Relaxed structures: P42/mnm GeO2(101) on Pmc21 AlInN2(110) [wurtzite (10-10)]

3 cells of GeO2(101) on 2 of AlInN2(110), with [10-1] along [001]; the film is strained by +2.1% and +0.5% in the plane and −0.7% along its normal. The learned potential PET-MAD placed the film on the substrate, for up to three pairs of terminations. DFT then relaxed up to 6 Å on each side of the interface, with the rest of the substrate held and the rest of the film rigid, and the same atoms of each slab alone.

The interface (28 Al, 48 Ge, 28 In, 56 N and 96 O atoms), relaxed in r2SCAN+rVV10:
256
Lattice="5.3682 0 0 0 13.2685 0 0 0 51.2" pbc="T T F"
N 4.524 0.825 6.578
In 2.784 4.369 6.617
N 4.824 4.432 6.593
N 4.524 7.46 6.578
In 2.784 11.003 6.617
N 4.824 11.066 6.593
Al 2.799 0.988 6.888
Al 2.799 7.622 6.888
N 1.851 6.121 7.318
N 1.851 12.755 7.318
In 5.324 2.567 7.378
Al 5.327 6.021 7.388
In 5.324 9.202 7.378
Al 5.327 12.655 7.388
N 2.12 2.564 7.553
N 2.12 9.199 7.553
N 4.867 6.08 9.312
N 4.867 12.714 9.312
N 4.568 2.471 9.438
Al 2.7 2.615 9.424
In 2.69 5.978 9.379
N 4.568 9.105 9.438
Al 2.7 9.249 9.424
In 2.69 12.612 9.379
N 1.886 1.12 10.211
N 1.886 7.754 10.211
Al 5.367 1.007 10.291
In 5.346 4.237 10.311
Al 5.367 7.642 10.291
In 5.346 10.871 10.311
N 2.163 4.17 10.382
N 2.163 10.804 10.382
N 4.87 1.065 12.148
N 4.87 7.7 12.148
In 2.688 0.996 12.187
Al 2.695 4.236 12.231
In 2.688 7.63 12.187
Al 2.695 10.87 12.231
N 4.572 4.103 12.307
N 4.572 10.738 12.307
Al 0.011 2.63 13.147
N 1.888 2.763 13.072
Al 0.011 9.264 13.147
N 1.888 9.397 13.072
N 2.185 5.801 13.231
In 0.004 5.87 13.192
N 2.185 12.435 13.231
In 0.004 12.504 13.192
In 2.688 2.626 15.043
N 4.87 2.695 15.003
In 2.688 9.26 15.043
N 4.87 9.329 15.003
Al 2.695 5.865 15.087
Al 2.695 12.5 15.087
N 4.572 5.733 15.163
N 4.572 12.367 15.163
N 1.888 4.392 15.928
N 1.888 11.026 15.928
In 0.004 0.865 16.047
Al 0.011 4.26 16.003
In 0.004 7.499 16.047
Al 0.011 10.894 16.003
N 2.185 0.796 16.087
N 2.185 7.43 16.087
Al 2.695 0.861 17.943
In 2.688 4.255 17.898
N 4.87 4.324 17.859
Al 2.695 7.495 17.943
In 2.688 10.89 17.898
N 4.87 10.959 17.859
N 4.572 0.728 18.018
N 4.572 7.363 18.018
N 1.888 6.022 18.784
N 1.888 12.656 18.784
N 2.185 2.426 18.943
In 0.004 2.495 18.903
Al 0.011 5.889 18.859
In 0.004 9.129 18.903
N 2.185 9.06 18.943
Al 0.011 12.524 18.859
N 4.864 5.926 20.715
N 4.826 12.638 20.707
Al 2.669 2.576 20.808
In 2.666 5.848 20.85
Al 2.706 9.044 20.771
N 4.578 8.954 20.83
In 2.632 12.524 20.785
N 4.549 2.435 20.898
N 1.852 1.099 21.535
Al 0.033 7.498 21.641
N 2.134 10.582 21.629
In 5.362 10.768 21.612
Al 0.008 0.939 21.668
N 1.928 7.638 21.804
In 5.358 4.151 21.85
N 2.156 4.049 21.959
N 4.852 7.621 23.416
In 2.715 0.938 23.464
N 4.46 10.643 23.533
Al 2.614 10.784 23.462
N 4.839 1.058 23.558
N 1.952 12.38 23.802
In 2.7 7.75 23.898
N 4.657 4.098 24.009
Al 5.292 9.232 24.343
In 5.357 12.376 24.313
Al 2.835 4.027 24.516
In 0.082 5.992 24.543
Al 0.095 2.499 24.551
N 1.922 2.331 24.781
N 1.727 9.633 24.785
N 2.233 5.81 25.073
O 4.111 8.802 25.599
O 3.23 12.102 26.161
O 0.398 11.601 26.296
O 0.149 2.771 26.372
O 3.085 3.579 26.372
O 0.382 7.084 26.408
Ge 2.031 10.72 26.602
Ge 1.912 2.069 26.796
Ge 1.858 6.163 26.94
Ge 4.767 8.585 27.149
Ge 4.534 4.016 27.24
Ge 4.555 12.774 27.15
O 0.753 0.555 27.612
O 3.473 1.08 27.579
O 0.808 4.862 27.718
O 3.594 5.589 27.672
O 0.897 9.397 27.703
O 3.497 9.861 27.73
O 2.098 7.18 28.54
O 2.016 2.731 28.609
O 2.064 11.621 28.586
O 4.739 7.707 28.736
O 4.677 3.257 28.825
O 4.706 12.09 28.772
Ge 0.947 12.918 29.318
Ge 3.534 1.827 29.36
Ge 0.917 4.061 29.427
Ge 3.573 6.343 29.382
Ge 0.922 8.56 29.393
Ge 3.494 10.737 29.368
O 2.423 0.52 30.088
O 5.105 1.027 30.083
O 2.432 4.945 30.084
O 5.111 5.45 30.098
O 2.427 9.351 30.113
O 5.1 9.872 30.105
O 3.618 2.705 31.046
O 0.986 7.633 31.016
O 0.973 12.078 31.021
O 0.966 3.228 31.056
O 3.635 7.14 31.052
O 3.624 11.557 31.055
Ge 5.166 1.86 31.762
Ge 2.483 4.072 31.763
Ge 5.166 6.283 31.762
Ge 2.483 8.495 31.763
Ge 5.166 10.706 31.762
Ge 2.483 12.918 31.763
O 4.012 0.505 32.491
O 1.325 1.006 32.489
O 4.012 4.928 32.491
O 1.325 5.429 32.489
O 4.012 9.351 32.491
O 1.325 9.851 32.489
O 5.248 2.715 33.424
O 2.561 3.214 33.423
O 5.248 7.138 33.424
O 2.561 7.637 33.423
O 5.248 11.56 33.424
O 2.561 12.06 33.423
Ge 1.404 1.86 34.151
Ge 4.089 4.072 34.153
Ge 1.404 6.283 34.151
Ge 4.089 8.495 34.153
Ge 1.404 10.706 34.151
Ge 4.089 12.918 34.153
O 0.25 0.505 34.881
O 2.931 1.006 34.879
O 0.25 4.928 34.881
O 2.931 5.429 34.879
O 0.25 9.351 34.881
O 2.931 9.851 34.879
O 1.486 2.715 35.814
O 4.167 3.214 35.813
O 1.486 7.138 35.814
O 4.167 7.637 35.813
O 1.486 11.56 35.814
O 4.167 12.06 35.813
Ge 3.011 1.86 36.541
Ge 0.328 4.072 36.543
Ge 3.011 6.283 36.541
Ge 0.328 8.495 36.543
Ge 3.011 10.706 36.541
Ge 0.328 12.918 36.543
O 1.857 0.505 37.27
O 4.538 1.006 37.268
O 1.857 4.928 37.27
O 4.538 5.429 37.268
O 1.857 9.351 37.27
O 4.538 9.851 37.268
O 3.093 2.715 38.203
O 0.406 3.214 38.203
O 3.093 7.138 38.203
O 0.406 7.637 38.203
O 3.093 11.56 38.203
O 0.406 12.06 38.203
Ge 4.618 1.86 38.931
Ge 1.934 4.072 38.932
Ge 4.618 6.283 38.931
Ge 1.934 8.495 38.932
Ge 4.618 10.706 38.931
Ge 1.934 12.918 38.932
O 3.432 0.513 39.673
O 0.747 0.994 39.673
O 3.432 4.936 39.673
O 0.747 5.417 39.673
O 3.432 9.359 39.673
O 0.747 9.84 39.673
O 4.708 2.766 40.57
O 2.023 3.163 40.57
O 4.708 7.189 40.57
O 2.023 7.586 40.57
O 4.708 11.611 40.57
O 2.023 12.009 40.57
Ge 0.838 1.909 41.321
Ge 3.524 4.02 41.32
Ge 0.838 6.331 41.321
Ge 3.524 8.443 41.32
Ge 0.838 10.754 41.321
Ge 3.524 12.866 41.32
O 4.964 0.633 42.02
O 2.278 0.873 42.017
O 4.964 5.056 42.02
O 2.278 5.295 42.017
O 4.964 9.479 42.02
O 2.278 9.718 42.017
O 0.94 2.62 43.038
O 3.622 3.308 43.037
O 0.94 7.043 43.038
O 3.622 7.731 43.037
O 0.94 11.466 43.038
O 3.622 12.153 43.037
Ge 4.684 0.134 43.74
Ge 2.001 1.369 43.737
Ge 4.684 4.557 43.74
Ge 2.001 5.791 43.737
Ge 4.684 8.98 43.74
Ge 2.001 10.214 43.737
O 0.797 0.38 44.629
O 3.483 1.127 44.628
O 0.797 4.803 44.629
O 3.483 5.55 44.628
O 0.797 9.226 44.629
O 3.483 9.973 44.628

The strained slab of P42/mnm GeO2(101) alone (48 Ge and 96 O atoms), relaxed in r2SCAN+rVV10:
144
Lattice="5.3682 0 0 0 13.2685 0 0 0 32" pbc="T T F"
O 0.912 2.592 6.725
O 3.596 3.333 6.729
O 0.912 7.018 6.722
O 3.595 7.76 6.722
O 0.912 11.434 6.725
O 3.598 12.176 6.721
Ge 2.394 2.342 7.614
Ge 5.077 3.584 7.615
Ge 2.393 6.768 7.611
Ge 5.076 8.011 7.608
Ge 2.394 11.186 7.609
Ge 5.077 12.426 7.611
O 0.773 0.408 8.308
O 3.454 1.089 8.311
O 0.771 4.837 8.309
O 3.454 5.516 8.308
O 0.769 9.262 8.306
O 3.455 9.935 8.309
O 2.137 2.857 9.332
O 4.819 3.073 9.332
O 2.139 7.283 9.328
O 4.814 7.499 9.323
O 2.135 11.702 9.326
O 4.818 11.915 9.329
Ge 3.566 1.809 10.031
Ge 0.88 4.121 10.031
Ge 3.566 6.232 10.029
Ge 0.877 8.543 10.027
Ge 3.562 10.654 10.028
Ge 0.879 12.963 10.031
O 2.375 0.565 10.78
O 5.062 0.943 10.778
O 2.38 4.985 10.779
O 5.059 5.365 10.779
O 2.373 9.409 10.779
O 5.059 9.791 10.775
O 3.662 2.733 11.672
O 0.974 3.205 11.677
O 3.659 7.153 11.671
O 0.974 7.63 11.674
O 3.658 11.573 11.673
O 0.974 12.051 11.678
Ge 5.155 1.859 12.415
Ge 2.472 4.071 12.417
Ge 5.155 6.282 12.415
Ge 2.472 8.493 12.417
Ge 5.155 10.704 12.415
Ge 2.472 12.916 12.417
O 4.001 0.504 13.145
O 1.314 1.004 13.143
O 4.001 4.926 13.145
O 1.314 5.427 13.143
O 4.001 9.349 13.145
O 1.314 9.85 13.143
O 5.237 2.713 14.078
O 2.55 3.212 14.077
O 5.237 7.136 14.078
O 2.55 7.635 14.077
O 5.237 11.559 14.078
O 2.55 12.058 14.077
Ge 1.394 1.859 14.805
Ge 4.079 4.071 14.806
Ge 1.394 6.282 14.805
Ge 4.079 8.493 14.806
Ge 1.394 10.704 14.805
Ge 4.079 12.916 14.806
O 0.24 0.504 15.534
O 2.921 1.004 15.532
O 0.24 4.926 15.534
O 2.921 5.427 15.532
O 0.24 9.349 15.534
O 2.921 9.85 15.532
O 1.476 2.713 16.467
O 4.157 3.212 16.466
O 1.476 7.136 16.467
O 4.157 7.635 16.466
O 1.476 11.559 16.467
O 4.157 12.058 16.466
Ge 3.001 1.859 17.195
Ge 0.317 4.071 17.196
Ge 3.001 6.282 17.195
Ge 0.317 8.493 17.196
Ge 3.001 10.704 17.195
Ge 0.317 12.916 17.196
O 1.846 0.504 17.924
O 4.527 1.004 17.922
O 1.846 4.926 17.924
O 4.527 5.427 17.922
O 1.846 9.349 17.924
O 4.527 9.85 17.922
O 3.082 2.713 18.857
O 0.395 3.212 18.856
O 3.082 7.136 18.857
O 0.395 7.635 18.856
O 3.082 11.559 18.857
O 0.395 12.058 18.856
Ge 4.607 1.859 19.585
Ge 1.924 4.071 19.586
Ge 4.607 6.282 19.585
Ge 1.924 8.493 19.586
Ge 4.607 10.704 19.585
Ge 1.924 12.916 19.586
O 3.421 0.512 20.326
O 0.737 0.993 20.326
O 3.421 4.934 20.326
O 0.737 5.416 20.326
O 3.421 9.357 20.326
O 0.737 9.839 20.326
O 4.697 2.764 21.224
O 2.012 3.162 21.224
O 4.697 7.187 21.224
O 2.012 7.585 21.224
O 4.697 11.61 21.224
O 2.012 12.007 21.224
Ge 0.828 1.907 21.975
Ge 3.514 4.018 21.974
Ge 0.828 6.33 21.975
Ge 3.514 8.441 21.974
Ge 0.828 10.753 21.975
Ge 3.514 12.864 21.974
O 4.953 0.632 22.673
O 2.267 0.871 22.671
O 4.953 5.054 22.673
O 2.267 5.294 22.671
O 4.953 9.477 22.673
O 2.267 9.716 22.671
O 0.93 2.619 23.692
O 3.612 3.306 23.691
O 0.93 7.042 23.692
O 3.612 7.729 23.691
O 0.93 11.465 23.692
O 3.612 12.152 23.691
Ge 4.673 0.133 24.394
Ge 1.99 1.367 24.39
Ge 4.673 4.556 24.394
Ge 1.99 5.79 24.39
Ge 4.673 8.978 24.394
Ge 1.99 10.213 24.39
O 0.787 0.378 25.283
O 3.472 1.125 25.282
O 0.787 4.801 25.283
O 3.472 5.548 25.282
O 0.787 9.224 25.283
O 3.472 9.971 25.282
